Relaxed point defects in Ba3Al4O9 (P6322)

Each is one defect in a periodic cell, named by the atoms that it adds and removes. Nearby atoms may have rearranged, and its site needn't be the most stable one. Unless it was free, the lattice is the bulk crystal's, which may come from another functional.

Be in place of one Al atom (Al31Ba24BeO72, charge -1), relaxed in r2SCAN:
128
Lattice="10.3544 0 0 5.1772 8.9672 0 0 0 22.8364" pbc="T T T"
O 2.606 1.485 1.176
O 7.758 1.509 1.176
O 5.162 5.961 1.176
O 10.353 5.971 1.182
Ba 5.179 2.991 1.451
Ba 10.355 2.996 1.464
Ba 7.77 7.473 1.464
Ba 12.941 7.473 1.464
Al 2.594 1.494 2.936
Al 7.764 1.501 2.936
Al 5.174 5.975 2.937
Al 10.355 5.978 2.947
O 1.665 0.112 3.478
O 6.848 0.111 3.478
O 4.257 1.394 3.486
O 9.427 1.389 3.474
O 1.849 2.986 3.47
O 7.021 2.993 3.482
O 4.255 4.587 3.489
O 9.434 4.587 3.477
O 6.837 5.878 3.475
O 12.022 5.879 3.474
O 4.441 7.473 3.472
O 9.611 7.476 3.467
Al 10.354 0.002 4.01
Al 7.772 4.494 3.99
Al 12.932 4.487 3.989
Al 10.359 8.958 3.989
O 5.183 0.029 5.721
O 10.351 0.001 5.741
Ba 5.177 2.989 5.719
O 2.609 4.459 5.722
O 7.73 4.474 5.722
Ba 10.34 2.836 5.813
Ba 13.084 7.539 5.813
Ba 7.637 7.564 5.814
Be 10.353 0.001 7.413
Al 7.759 4.509 7.457
Al 12.924 4.466 7.457
Al 10.38 8.959 7.457
O 8.772 0.128 7.878
O 0.902 1.308 7.873
O 6.142 1.386 7.94
O 3.307 2.956 7.944
O 6.084 4.624 7.945
O 11.252 4.571 7.948
O 8.688 5.905 7.942
O 5.859 7.531 7.875
O 11.124 7.458 7.947
O 3.541 0.1 7.97
O 8.499 3.016 7.968
O 3.493 5.852 7.966
Al 2.532 1.455 8.46
Al 7.828 1.467 8.459
Al 5.17 6.046 8.46
Al 10.353 5.978 8.505
Ba 10.371 2.91 9.948
Ba 5.179 2.99 9.925
Ba 7.687 7.498 9.947
Ba 13.006 7.529 9.946
O 2.531 1.477 10.23
O 7.804 1.457 10.229
O 5.185 6.033 10.23
O 10.347 5.976 10.257
O 5.179 2.993 12.563
O 10.361 2.969 12.588
O 7.743 7.486 12.587
O 12.963 7.494 12.586
Ba 2.582 1.487 12.804
Ba 7.772 1.493 12.803
Ba 5.174 5.983 12.803
Ba 10.352 5.975 12.797
Al 5.177 2.989 14.314
Al 10.357 2.985 14.337
Al 7.76 7.472 14.335
Al 12.945 7.477 14.335
O 5.919 1.5 14.884
O 11.104 1.499 14.908
O 3.519 3.089 14.888
O 8.697 3.085 14.904
O 6.094 4.374 14.89
O 11.27 4.376 14.901
O 8.51 5.983 14.893
O 13.687 5.987 14.897
O 6.102 7.566 14.912
O 11.283 7.57 14.898
O 8.679 8.858 14.904
O 13.857 8.865 14.913
Al 5.177 0.001 15.378
Al 2.591 4.483 15.378
Al 7.765 4.482 15.378
Al 5.178 8.966 15.389
O 0.003 0.002 17.13
O 5.183 0.007 17.121
Ba 2.589 1.495 17.117
Ba 7.765 1.495 17.118
O 2.594 4.482 17.121
O 7.763 4.487 17.122
Ba 5.177 5.978 17.117
Ba 10.354 5.978 17.113
Al 5.176 0.001 18.863
Al 10.354 0.001 18.87
Al 7.764 4.485 18.863
Al 12.942 4.484 18.863
O 6.837 3.088 19.347
O 12.014 3.088 19.346
O 12.196 5.986 19.349
O 9.425 7.572 19.345
O 4.429 1.502 19.351
O 9.606 1.501 19.356
O 4.259 4.38 19.354
O 9.436 4.379 19.352
O 7.018 5.986 19.35
O 14.603 7.57 19.352
O 6.848 8.864 19.359
O 12.025 8.863 19.353
Al 5.177 2.99 19.909
Al 10.354 2.99 19.913
Al 7.766 7.472 19.913
Al 12.942 7.473 19.913
Ba 2.585 1.493 21.434
Ba 7.765 1.494 21.434
Ba 5.175 5.979 21.435
Ba 10.352 5.977 21.439
O 5.181 2.99 21.661
O 10.363 2.994 21.665
O 7.773 7.469 21.665
O 12.943 7.475 21.665

Be in place of one Al atom (Al31Ba24BeO72, charge +1), loosely relaxed in r2SCAN:
128
Lattice="10.3544 0 0 5.1772 8.9672 0 0 0 22.8364" pbc="T T T"
O 7.932 1.658 1.074
O 10.344 5.89 1.118
O 2.509 1.437 1.16
O 5.171 5.912 1.179
Ba 5.175 3.008 1.412
Ba 10.427 3.001 1.421
Ba 7.737 7.447 1.427
Ba 12.973 7.421 1.387
Al 7.814 1.524 2.826
Al 2.584 1.465 2.919
Al 5.182 5.952 2.943
Al 10.358 5.959 2.878
O 6.849 0.121 3.264
O 4.256 1.39 3.436
O 9.464 1.4 3.424
O 1.842 2.971 3.444
O 7.024 2.969 3.438
O 9.452 4.563 3.447
O 12.028 5.865 3.415
O 4.447 7.465 3.439
O 9.63 7.463 3.411
O 1.69 0.082 3.526
O 4.259 4.575 3.513
O 6.846 5.855 3.494
Al 5.217 -0.001 3.887
Al 7.783 4.452 3.961
Al 12.929 4.472 3.965
Al 5.178 8.962 3.964
O 5.303 0.001 5.633
Ba 5.193 2.969 5.707
Ba 10.353 2.968 5.723
O 7.804 4.413 5.703
O 12.863 4.488 5.703
Ba 7.788 7.449 5.706
Ba 12.959 7.454 5.705
O 15.459 8.959 5.704
Al 12.937 4.479 7.447
Al 5.178 8.947 7.448
Al 10.392 8.954 7.385
Al 7.774 4.452 7.451
O 3.527 0.096 7.827
O 0.95 1.376 7.905
O 6.113 1.384 7.916
O 3.348 2.978 7.907
O 6.095 4.569 7.911
O 3.524 5.876 7.906
O 8.695 5.86 7.916
O 5.944 7.447 7.912
O 11.119 7.445 7.874
O 8.703 0.079 7.996
O 8.51 2.959 7.986
O 11.283 4.578 8.003
Al 2.622 1.472 8.444
Al 7.758 1.459 8.524
Al 5.186 5.963 8.476
Al 10.349 5.99 8.487
Ba 5.191 2.986 10
Ba 10.369 2.956 9.97
Ba 12.945 7.411 10.02
Ba 7.748 7.488 10.003
O 2.644 1.442 10.201
O 5.173 5.95 10.233
O 10.322 6.077 10.24
O 7.712 1.435 10.28
O 10.354 3.044 12.564
O 5.251 3.078 12.641
O 7.425 7.565 12.629
O 13.027 7.128 12.687
Ba 2.551 1.532 12.801
Ba 10.367 5.944 12.825
Ba 5.16 5.963 12.846
Ba 7.754 1.501 12.858
Al 10.337 3.009 14.317
Al 5.181 3.023 14.393
Al 12.949 7.369 14.428
Al 7.674 7.521 14.363
O 11.066 1.501 14.836
O 8.461 6.016 14.83
O 11.255 7.572 14.833
O 8.69 8.894 14.777
O 5.919 1.51 14.911
O 3.511 3.104 14.927
O 8.667 3.109 14.863
O 11.252 4.389 14.902
O 13.846 8.816 14.877
O 6.078 4.373 15.087
O 6.15 7.655 15.249
O 13.596 5.989 15.323
Al 10.34 8.961 15.317
Al 7.789 4.516 15.416
Al 10.284 0.079 15.48
Al 12.881 4.405 15.532
Ba 2.569 1.341 16.996
Ba 7.657 1.555 17.055
Ba 10.358 6.013 17.052
O 10.275 8.898 17.061
O 10.146 0.387 17.216
O 7.991 4.535 17.164
Ba 5.243 6.025 17.214
O 12.662 4.089 17.266
Al 5.129 0.007 18.797
Al 7.8 4.439 18.907
Al 12.882 4.522 18.924
Al 10.334 0.141 18.951
O 4.36 1.518 19.238
O 6.742 3.08 19.202
O 12.19 6.074 19.212
O 6.866 8.812 19.187
O 14.608 7.655 19.348
O 11.99 8.914 19.27
O 4.184 4.406 19.396
O 7.017 5.93 19.381
O 9.413 7.583 19.363
O 9.339 4.214 19.674
Al 5.118 2.984 19.845
O 11.888 3.244 19.776
Al 12.93 7.54 19.836
O 9.805 1.535 19.866
Be 10.243 3.007 19.932
Al 7.734 7.45 19.868
O 11.429 3.48 21.2
Ba 2.695 1.327 21.404
Ba 7.606 1.479 21.36
Ba 5.157 6.01 21.409
Ba 10.391 6.078 21.362
O 5.179 2.888 21.6
O 7.662 7.515 21.625
O 12.865 7.513 21.592

Be in place of one Al atom (Al31Ba24BeO72, atomic moments summing to 0.8 μB), loosely relaxed in r2SCAN:
128
Lattice="10.3544 0 0 5.1772 8.9672 0 0 0 22.8364" pbc="T T T"
O 8.018 1.3 1.14
O 2.605 1.849 1.117
O 10.058 5.761 1.082
O 5.152 5.969 1.282
Ba 5.09 3.074 1.376
Ba 7.728 7.34 1.369
Ba 13.052 7.48 1.365
Ba 10.345 2.933 1.474
Al 2.594 1.54 2.846
Al 10.3 5.92 2.818
Al 7.79 1.446 2.874
Al 5.163 5.969 3.046
O 1.613 0.12 3.176
O 7.036 2.989 3.239
O 12.013 5.809 3.184
O 6.837 0.094 3.446
O 4.238 1.357 3.426
O 9.626 7.441 3.383
O 9.389 1.402 3.606
O 1.836 2.93 3.61
O 4.228 4.591 3.621
O 9.457 4.578 3.579
O 6.832 5.841 3.593
O 4.445 7.472 3.614
Al 10.343 8.935 3.917
Al 0.059 0.032 3.966
Al 7.763 4.401 3.966
Al 12.864 4.503 3.967
O 0.352 0.108 5.686
Ba 5.16 2.93 5.671
Ba 10.348 2.984 5.749
O 7.692 4.161 5.694
O 12.644 4.72 5.689
Ba 7.807 7.453 5.677
Ba 12.904 7.496 5.677
O 10.329 8.919 5.681
Al 0.075 0.002 7.409
Al 7.734 4.416 7.422
Al 12.888 4.54 7.412
Al 10.344 8.953 7.443
O 8.709 0.117 7.722
O 3.292 2.99 7.715
O 8.693 5.844 7.749
O 6.123 1.37 7.925
O 6.074 4.576 7.924
O 3.517 5.892 7.898
O 5.932 7.444 7.909
O 3.501 0.124 7.954
O 11.073 7.455 7.972
O 0.91 1.366 8.101
O 8.494 2.994 8.085
O 11.294 4.594 8.118
Al 7.799 1.429 8.469
Al 2.614 1.554 8.477
Al 5.168 5.971 8.471
Al 10.279 5.976 8.504
Ba 5.185 3.001 9.986
Ba 10.344 2.992 10.04
Ba 7.728 7.463 9.996
Ba 12.968 7.461 9.989
O 7.864 1.249 10.217
O 2.742 1.705 10.223
O 5.152 5.983 10.231
O 10.078 6.012 10.25
O 5.498 3.072 12.569
O 12.898 7.29 12.603
O 7.446 7.683 12.603
O 10.368 3.024 12.665
Ba 2.502 1.49 12.815
Ba 7.795 1.534 12.822
Ba 10.405 5.937 12.841
Ba 5.174 5.988 12.874
Al 5.24 3.005 14.306
Al 7.687 7.533 14.342
Al 10.359 3.01 14.426
Al 12.93 7.447 14.357
O 3.521 3.148 14.631
O 8.453 5.985 14.669
O 13.872 8.866 14.783
O 5.903 1.494 14.912
O 11.276 7.581 14.932
O 8.686 8.87 14.879
O 11.094 1.503 14.953
O 8.688 3.119 14.965
O 6.069 4.37 15.035
O 11.297 4.386 14.995
O 13.697 6.019 15.022
O 6.115 7.594 15.132
Al 2.654 4.458 15.392
Al 7.769 4.551 15.394
Al 10.336 8.966 15.421
Al 10.298 0.027 15.461
Ba 2.597 1.484 17.136
Ba 7.685 1.522 17.094
O 2.811 4.235 17.113
O 7.884 4.744 17.125
Ba 10.38 5.982 17.143
O 5.127 0.001 17.178
O 10.093 0.171 17.196
Ba 5.202 5.956 17.22
Al 2.609 4.437 18.844
Al 5.191 0.004 18.935
Al 10.373 0.047 18.917
Al 7.852 4.481 18.862
O 6.817 3.089 19.135
O 12.27 6.032 19.093
O 6.918 8.788 19.117
O 11.953 3.164 19.424
O 9.487 4.252 19.38
O 12.064 8.877 19.385
O 4.459 1.505 19.465
O 4.24 4.395 19.474
O 7.095 5.917 19.51
O 9.475 7.567 19.494
O 14.66 7.622 19.47
O 9.808 1.541 19.643
Be 10.411 3.027 19.821
Al 5.237 3.021 19.914
Al 12.962 7.443 19.882
Al 7.767 7.479 19.929
Ba 2.448 1.493 21.336
Ba 10.47 5.822 21.312
Ba 7.778 1.583 21.385
Ba 5.19 5.977 21.456
O 10.314 2.791 21.557
O 12.863 7.212 21.622
O 5.484 3.106 21.651
O 7.538 7.685 21.654
